Relaxed structures from a DFT study of one Na atom on free-standing monolayer 1T-SnS2 with two S vacancies, one in each face and as close as they can be

They can include metastable forms and reference structures, such as a clean host or a free molecule. Learned potentials proposed many of the starting structures, and made any amorphous part.

A slab (NaS30Sn16, net moment 1 μB), relaxed in r2SCAN+rVV10:
47
Lattice="14.6204 0 0 -7.3102 12.6617 0 0 0 17" pbc="T T F"
S 1.006 2.825 5.963
S 11.606 2.666 6.211
S 4.641 2.673 6.292
S -1.006 5.816 6.26
S 2.749 5.894 6.339
S -4.521 12.001 6.26
S 9.955 5.856 6.412
S -2.834 8.922 6.398
S 0.89 8.955 6.444
S -0.925 12.09 6.402
S 8.179 2.628 6.453
S 6.385 5.875 6.498
S 2.774 12.01 6.596
S 4.541 9.112 6.685
S 8.096 9.117 6.687
Sn 13.658 1.448 7.209
Sn 2.711 1.572 7.457
Sn 0.836 4.705 7.615
Sn 11.838 4.686 7.743
Sn 6.363 1.545 7.841
Sn 4.521 4.755 7.802
Sn -0.989 7.868 7.823
Sn -2.813 11.035 7.811
Sn 10.032 1.526 7.919
Sn 8.215 4.75 7.893
Sn 2.652 7.856 7.943
Sn 9.993 7.913 7.949
Sn 0.811 11.045 7.929
Sn 6.347 7.942 8.107
Sn -6.396 11.205 8.266
Sn 4.315 10.944 8.446
S -0.892 3.413 8.961
S 2.654 3.679 9.172
S 4.517 0.514 9.265
S 6.322 3.665 9.337
S 10.053 3.674 9.318
S -2.763 6.737 9.293
S 0.798 6.697 9.256
S -1.027 9.982 9.32
S 8.139 0.524 9.367
S 11.833 0.507 9.411
S 4.471 6.746 9.405
S 8.214 6.793 9.451
S -4.47 9.958 9.469
S 2.446 9.866 9.592
S 6.193 9.905 9.712
Na 4.395 2.622 11.037

A slab (NaS30Sn16, net moment 1 μB), relaxed in r2SCAN+rVV10:
47
Lattice="14.6204 0 0 -7.3102 12.6617 0 0 0 17" pbc="T T F"
S 1.056 2.824 6.269
S 11.618 2.693 6.531
S 4.677 2.665 6.673
S -0.961 5.798 6.655
S 2.815 5.891 6.711
S -4.527 11.975 6.663
S 8.207 2.61 6.817
S 9.956 5.864 6.792
S -2.796 8.927 6.805
S 0.934 8.949 6.83
S -0.875 12.09 6.783
S 6.407 5.885 6.879
S 2.843 12.003 6.985
S 4.584 9.095 7.07
S 8.123 9.135 7.081
Sn 13.723 1.466 7.326
Sn 2.773 1.569 7.868
Sn 0.929 4.687 7.976
Sn 11.844 4.7 8.082
Sn 4.571 4.733 8.222
Sn -0.946 7.865 8.218
Sn -2.755 11.063 8.217
Sn 6.392 1.547 8.253
Sn 10.054 1.531 8.265
Sn 8.205 4.726 8.284
Sn 2.693 7.838 8.328
Sn 10.027 7.909 8.341
Sn 0.851 11.04 8.314
Sn 6.379 7.925 8.503
Sn -6.309 11.209 8.616
Sn 4.357 10.915 8.829
S -0.842 3.326 9.242
S 2.664 3.653 9.535
S 4.527 0.513 9.632
S 0.834 6.672 9.632
S 8.198 0.513 9.745
S 6.372 3.661 9.72
S 10.113 3.659 9.67
S -2.724 6.713 9.672
S -0.979 9.974 9.714
S 11.838 0.473 9.819
S 4.5 6.744 9.802
S 8.254 6.791 9.836
S -4.442 9.957 9.856
S 2.48 9.848 9.971
S 6.233 9.91 10.106
Na -0.265 1.061 10.731

A slab (NaS30Sn16, net moment 1 μB), relaxed in r2SCAN+rVV10:
47
Lattice="14.6204 0 0 -7.3102 12.6617 0 0 0 17" pbc="T T F"
S 0.973 2.792 6.075
S 4.79 2.83 6.07
S -4.623 12.232 6.219
S -0.891 12.193 6.213
S 8.312 2.639 6.288
S 10.063 5.822 6.338
S -0.958 5.86 6.251
S 2.779 5.925 6.265
S -2.787 9.038 6.263
S 0.911 9.018 6.307
S 11.936 2.568 6.416
S 6.447 5.907 6.371
S 8.185 8.92 6.368
S 4.591 9.066 6.442
S 2.747 12.173 6.412
Sn 2.912 1.775 7.219
Sn 0.916 4.78 7.627
Sn -2.788 11.211 7.602
Sn 6.419 1.628 7.694
Sn 8.244 4.71 7.715
Sn 4.596 4.843 7.731
Sn -4.599 8.008 7.734
Sn -0.941 7.964 7.732
Sn -2.72 4.759 7.774
Sn 2.73 7.957 7.804
Sn 0.858 11.123 7.764
Sn 13.739 1.52 7.904
Sn 10.055 1.601 7.888
Sn 6.414 8.028 7.851
Na 8.083 11.24 7.855
Sn 4.428 11.151 8.1
S 4.448 0.656 9.029
S 2.741 3.606 9.023
S 8.116 0.573 9.243
S -0.848 3.726 9.198
S 6.39 3.719 9.186
S -2.755 6.887 9.187
S 0.882 6.854 9.179
S -1.006 10.114 9.152
S 10.027 3.76 9.266
S 4.552 6.855 9.264
S 8.235 6.922 9.372
S -4.455 9.979 9.352
S 2.589 10.018 9.351
S 11.681 0.64 9.521
S 6.359 9.921 9.588
Sn 8.364 9.041 10.93

A slab (NaS30Sn16, net moment 1 μB), relaxed in r2SCAN+rVV10:
47
Lattice="14.6204 0 0 -7.3102 12.6617 0 0 0 17" pbc="T T F"
Na 7.134 11.147 6.597
S 4.701 2.647 7.021
S 0.998 2.725 7.008
S 6.404 5.779 7.141
S 2.769 5.854 7.133
S 8.294 8.76 7.084
S 11.865 2.545 7.247
S 8.254 2.6 7.222
S -0.95 5.818 7.157
S 10.104 5.755 7.204
S 0.898 8.981 7.205
S 4.633 9.04 7.183
S -2.771 9.028 7.274
S -1.039 12.095 7.259
S 2.655 12.158 7.264
S -5.071 12.047 7.729
Sn 2.848 1.722 8.304
Sn 0.901 4.736 8.536
Sn 8.233 4.742 8.639
Sn 4.599 4.798 8.589
Sn 2.762 7.924 8.623
Sn 6.477 7.95 8.555
Sn 13.658 1.424 8.689
Sn 6.405 1.574 8.654
Sn 11.883 4.694 8.663
Sn -0.916 7.89 8.675
Sn 10.018 7.903 8.66
Sn 0.875 11.074 8.691
Sn 10.021 1.568 8.771
Sn -2.781 11.045 8.842
Sn 4.518 11.145 8.887
S 2.737 3.612 9.978
S 4.442 0.612 10.069
S -0.854 3.614 10.054
S 6.349 3.695 10.082
S -2.731 6.81 10.113
S 0.939 6.802 10.07
S 8.2 6.845 10.106
S 4.61 6.888 10.056
S 6.521 10.035 10.13
S 8.125 0.517 10.177
S 10.027 3.708 10.157
S -0.867 9.99 10.186
S 2.715 9.974 10.167
Sn -6.165 11.697 10.221
S 11.694 0.577 10.367
S -4.386 9.845 10.403

A slab (NaS30Sn16, net moment 1 μB), relaxed in r2SCAN+rVV10:
47
Lattice="14.6204 0 0 -7.3102 12.6617 0 0 0 17" pbc="T T F"
S -4.324 12.176 6.26
S 8.158 8.726 6.522
S -2.755 8.944 6.646
S 4.66 2.729 6.662
S 0.812 2.767 6.654
S -0.788 12.165 6.699
S 10.073 5.704 6.782
S -0.961 5.789 6.796
S 6.379 5.815 6.807
S 2.738 5.872 6.773
S 0.922 9.008 6.82
S 8.316 2.618 6.867
S 4.524 9.135 6.975
S 11.99 2.479 7.07
S 2.874 12.094 7.057
Sn 8.145 11.163 7.318
Sn 2.761 1.628 7.858
Sn -2.772 11.136 7.967
Sn 10.008 7.919 8.073
Sn 6.402 1.604 8.21
Sn 0.909 4.757 8.208
Sn 4.552 4.773 8.242
Sn -0.956 7.923 8.209
Sn 11.879 4.739 8.331
Sn 8.212 4.753 8.273
Sn 2.692 7.891 8.304
Sn 6.369 7.953 8.257
Sn 0.839 11.088 8.316
Sn 10.071 1.573 8.491
Sn -0.739 1.608 8.606
Sn 4.338 10.99 8.816
S -4.836 10.283 9.233
S 4.512 0.494 9.524
S 2.724 3.677 9.622
S -1.1 10.061 9.622
S 6.373 3.699 9.709
S 0.854 6.84 9.705
S 4.559 6.854 9.734
S 8.243 6.94 9.66
S -2.842 6.958 9.663
S 8.107 0.537 9.791
S -0.892 3.85 9.847
S 10.025 3.763 9.825
S 6.343 10.026 9.809
S 2.475 9.897 9.958
S 11.719 0.453 10.092
Na -6.507 11.905 10.74
